Relaxed structures: Fm-3m Cs2PbCl6(110) on Fd-3m Si(110)

1 cell of Cs2PbCl6(110) on 4 of Si(110), with [1-10] along [1-10]; the film is strained by +4.7% and +4.7% in the plane and −2.1% along its normal. The learned potential PET-MAD placed the film on the substrate, for up to three pairs of terminations. DFT then relaxed up to 6 Å on each side of the interface, with the rest of the substrate held and the rest of the film rigid, and the same atoms of each slab alone.

The interface (30 Cl, 10 Cs, 8 H, 5 Pb and 96 Si atoms), relaxed in r2SCAN+rVV10:
149
Lattice="7.6806 0 0 0 10.862 0 0 0 56" pbc="T T F"
H 0.008 2.223 6.825
H 3.848 2.223 6.825
H 1.932 4.58 6.825
H 5.772 4.58 6.825
H 0.008 7.654 6.825
H 3.848 7.654 6.825
H 1.932 10.011 6.825
H 5.772 10.011 6.825
Si 1.927 0.02 8.041
Si 5.768 0.02 8.041
Si 0.008 1.355 8.042
Si 3.849 1.355 8.042
Si 1.927 5.451 8.041
Si 5.768 5.451 8.041
Si 0.008 6.786 8.042
Si 3.849 6.786 8.042
Si 0.006 2.723 9.941
Si 3.846 2.723 9.941
Si 1.927 4.077 9.94
Si 5.767 4.077 9.94
Si 0.006 8.154 9.941
Si 3.846 8.154 9.941
Si 1.927 9.508 9.94
Si 5.767 9.508 9.94
Si 1.922 0.004 11.855
Si 5.763 0.004 11.855
Si 0.004 1.359 11.854
Si 3.844 1.359 11.854
Si 1.922 5.435 11.855
Si 5.763 5.435 11.855
Si 0.004 6.79 11.854
Si 3.844 6.79 11.854
Si 0 2.716 13.768
Si 3.84 2.716 13.768
Si 1.92 4.073 13.768
Si 5.76 4.073 13.768
Si 0 8.146 13.768
Si 3.84 8.146 13.768
Si 1.92 9.504 13.768
Si 5.76 9.504 13.768
Si 1.92 0 15.688
Si 5.76 0 15.688
Si 0 1.358 15.688
Si 3.84 1.358 15.688
Si 1.92 5.431 15.688
Si 5.76 5.431 15.688
Si 0 6.789 15.688
Si 3.84 6.789 15.688
Si 0 2.716 17.608
Si 3.84 2.716 17.608
Si 1.92 4.073 17.608
Si 5.76 4.073 17.608
Si 0 8.146 17.608
Si 3.84 8.146 17.608
Si 1.92 9.504 17.608
Si 5.76 9.504 17.608
Si 1.92 0 19.529
Si 5.76 0 19.529
Si 0 1.358 19.529
Si 3.84 1.358 19.529
Si 1.92 5.431 19.529
Si 5.76 5.431 19.529
Si 0 6.789 19.529
Si 3.84 6.789 19.529
Si 0 2.716 21.449
Si 3.84 2.716 21.449
Si 1.92 4.073 21.449
Si 5.76 4.073 21.449
Si 0 8.146 21.449
Si 3.84 8.146 21.449
Si 1.92 9.504 21.449
Si 5.76 9.504 21.449
Si 1.92 0 23.369
Si 5.76 0 23.369
Si 0 1.358 23.369
Si 3.84 1.358 23.369
Si 1.92 5.431 23.369
Si 5.76 5.431 23.369
Si 0 6.789 23.369
Si 3.84 6.789 23.369
Si 0.003 2.724 25.303
Si 1.929 4.077 25.307
Si 5.744 4.065 25.293
Si 0.003 8.148 25.29
Si 3.836 8.138 25.302
Si 1.923 9.501 25.267
Si 5.759 9.505 25.283
Si 3.832 2.685 25.351
Si 0.02 1.303 27.223
Si 1.867 5.402 27.242
Si 5.77 5.486 27.171
Si 0.006 6.83 27.224
Si 3.801 6.774 27.233
Si 1.934 10.806 27.215
Si 5.76 10.845 27.222
Si 3.839 1.342 27.339
Si 0.147 3.102 28.693
Si 1.761 9.316 29.022
Si 5.911 9.327 29.003
Si 3.786 2.935 29.119
Si 5.803 4.132 29.061
Si 3.839 8.197 29.128
Si 1.932 4.368 29.397
Si 7.666 7.804 29.362
Cl 1.673 10.715 30.648
Cl 5.989 10.671 30.673
Cl 3.892 7.192 30.977
Cl 3.876 2.287 31.211
Pb 3.808 10.614 32.883
Cs 7.612 3.647 33.071
Cs 7.652 8.782 33.255
Cl 1.928 0.89 34.207
Cl 5.673 0.869 34.24
Cl 1.886 6.219 34.513
Cl 5.682 6.251 34.505
Cl 7.607 3.461 36.434
Pb 7.622 6.141 36.491
Cl 7.636 8.832 36.578
Cs 3.78 3.532 36.675
Cs 3.784 8.559 36.825
Cl 1.959 0.664 38.387
Cl 5.604 0.655 38.387
Cl 1.765 6.087 38.351
Cl 5.799 6.096 38.353
Pb 3.782 0.66 40.166
Cl 3.793 3.214 40.164
Cs 7.62 3.339 40.165
Cs 7.625 8.843 40.166
Cl 3.772 8.967 40.167
Cl 1.959 0.665 41.945
Cl 5.605 0.656 41.944
Cl 1.764 6.086 41.98
Cl 5.799 6.095 41.979
Cs 3.785 3.412 43.759
Cl 7.613 3.536 43.759
Pb 7.622 6.091 43.758
Cl 7.633 8.645 43.757
Cs 3.78 8.77 43.757
Cl 5.559 0.648 45.54
Cl 1.991 0.663 45.535
Cl 1.718 6.081 45.589
Cl 5.836 6.098 45.583
Cs 7.613 3.107 47.249
Cl 3.784 3.2 47.324
Cl 3.755 8.973 47.324
Cs 7.629 9.067 47.253
Pb 3.772 0.656 47.389
Cl 5.651 0.646 49.066
Cl 1.894 0.665 49.068

The strained slab of Fm-3m Cs2PbCl6(110) alone (30 Cl, 10 Cs and 5 Pb atoms), relaxed in r2SCAN+rVV10:
45
Lattice="7.6806 0 0 0 10.862 0 0 0 32" pbc="T T F"
Cl 1.884 0.682 7.104
Cl 5.657 0.67 7.103
Pb 3.771 0.676 8.777
Cs 7.611 3.117 8.941
Cl 3.779 3.226 8.866
Cl 3.76 8.989 8.866
Cs 7.622 9.098 8.938
Cl 1.987 0.682 10.646
Cl 5.56 0.67 10.643
Cl 1.724 6.103 10.585
Cl 5.829 6.117 10.588
Cs 3.783 3.422 12.41
Cl 7.609 3.552 12.429
Pb 7.619 6.111 12.403
Cl 7.626 8.67 12.429
Cs 3.779 8.796 12.411
Cl 1.957 0.684 14.219
Cl 5.602 0.674 14.219
Cl 1.763 6.107 14.183
Cl 5.797 6.116 14.185
Pb 3.78 0.679 15.998
Cl 3.791 3.234 15.997
Cs 7.618 3.358 15.997
Cs 7.623 8.863 15.998
Cl 3.77 8.987 15.999
Cl 1.957 0.685 17.777
Cl 5.603 0.676 17.776
Cl 1.762 6.105 17.812
Cl 5.797 6.115 17.811
Cs 3.783 3.432 19.591
Cl 7.611 3.556 19.591
Pb 7.62 6.11 19.59
Cl 7.631 8.665 19.589
Cs 3.778 8.789 19.589
Cl 1.989 0.683 21.367
Cl 5.557 0.668 21.372
Cl 1.716 6.101 21.421
Cl 5.834 6.118 21.415
Cs 7.611 3.127 23.081
Cs 7.627 9.087 23.085
Pb 3.77 0.676 23.221
Cl 3.782 3.22 23.156
Cl 3.753 8.993 23.156
Cl 1.892 0.684 24.9
Cl 5.649 0.666 24.898
